Relaxed crystal structures

Mn3Ni4Sn (I4/mmm), relaxed in r2SCAN:
{"group": "I4/mmm", "cell": {"a": 4.078, "c": 12.609}, "sites": [["Sn", "2a", 0, 0, 0], ["Mn", "2b", 0, 0, 0.5], ["Mn", "4e", 0, 0, 0.2502], ["Ni", "8g", 0, 0.5, 0.132]]}

Mn3Pd4Sn (I4/mmm), relaxed in r2SCAN:
{"group": "I4/mmm", "cell": {"a": 4.41, "c": 12.907}, "sites": [["Sn", "2a", 0, 0, 0], ["Mn", "2b", 0, 0, 0.5], ["Mn", "4e", 0, 0, 0.2507], ["Pd", "8g", 0, 0.5, 0.1272]]}

Mn3Rh4Sn (I4/mmm), relaxed in r2SCAN:
{"group": "I4/mmm", "cell": {"a": 4.357, "c": 12.342}, "sites": [["Sn", "2a", 0, 0, 0], ["Mn", "2b", 0, 0, 0.5], ["Mn", "4e", 0, 0, 0.2518], ["Rh", "8g", 0, 0.5, 0.1275]]}

Mn3Rh4Ge (I4/mmm), relaxed in r2SCAN:
{"group": "I4/mmm", "cell": {"a": 4.273, "c": 12.129}, "sites": [["Ge", "2a", 0, 0, 0], ["Mn", "2b", 0, 0, 0.5], ["Mn", "4e", 0, 0, 0.2506], ["Rh", "8g", 0, 0.5, 0.1221]]}

Mn3Rh4Sb (I4/mmm), relaxed in r2SCAN:
{"group": "I4/mmm", "cell": {"a": 4.372, "c": 12.289}, "sites": [["Sb", "2a", 0, 0, 0], ["Mn", "2b", 0, 0, 0.5], ["Mn", "4e", 0, 0, 0.2522], ["Rh", "8g", 0, 0.5, 0.1258]]}

Mn4NiRh2Pd (I4/mmm), relaxed in r2SCAN:
{"group": "I4/mmm", "cell": {"a": 6.051, "c": 6.065}, "sites": [["Ni", "2a", 0, 0, 0], ["Pd", "2b", 0, 0, 0.5], ["Rh", "4c", 0, 0.5, 0], ["Mn", "8f", 0.25, 0.25, 0.25]]}

Mn4Rh2PdAu (Immm), relaxed in r2SCAN:
{"group": "Immm", "cell": {"a": 5.673, "b": 5.678, "c": 7.243}, "sites": [["Mn", "8k", 0.25, 0.25, 0.25], ["Rh", "2a", 0, 0, 0], ["Rh", "2d", 0.5, 0, 0.5], ["Pd", "2b", 0, 0.5, 0.5], ["Au", "2c", 0.5, 0.5, 0]]}

Mn4Ni2RuPd (I4/mmm), relaxed in r2SCAN:
{"group": "I4/mmm", "cell": {"a": 5.364, "c": 7.22}, "sites": [["Ru", "2a", 0, 0, 0], ["Pd", "2b", 0, 0, 0.5], ["Ni", "4c", 0, 0.5, 0], ["Mn", "8f", 0.25, 0.25, 0.25]]}

Mn4Ni2RhPd (I4/mmm), relaxed in r2SCAN:
{"group": "I4/mmm", "cell": {"a": 5.394, "c": 7.217}, "sites": [["Rh", "2a", 0, 0, 0], ["Pd", "2b", 0, 0, 0.5], ["Ni", "4c", 0, 0.5, 0], ["Mn", "8f", 0.25, 0.25, 0.25]]}

Mn4NiRh2Pd (P4/mmm), relaxed in r2SCAN:
{"group": "P4/mmm", "cell": {"a": 4.275, "c": 6.084}, "sites": [["Ni", "1a", 0, 0, 0], ["Rh", "1c", 0.5, 0.5, 0], ["Rh", "1b", 0, 0, 0.5], ["Pd", "1d", 0.5, 0.5, 0.5], ["Mn", "4i", 0, 0.5, 0.2423]]}

Mn4NiRh2Pd (P4/mmm), relaxed in r2SCAN:
{"group": "P4/mmm", "cell": {"a": 3.033, "c": 12.095}, "sites": [["Ni", "1a", 0, 0, 0], ["Pd", "1b", 0, 0, 0.5], ["Rh", "2g", 0, 0, 0.2419], ["Mn", "2h", 0.5, 0.5, 0.1177], ["Mn", "2h", 0.5, 0.5, 0.366]]}
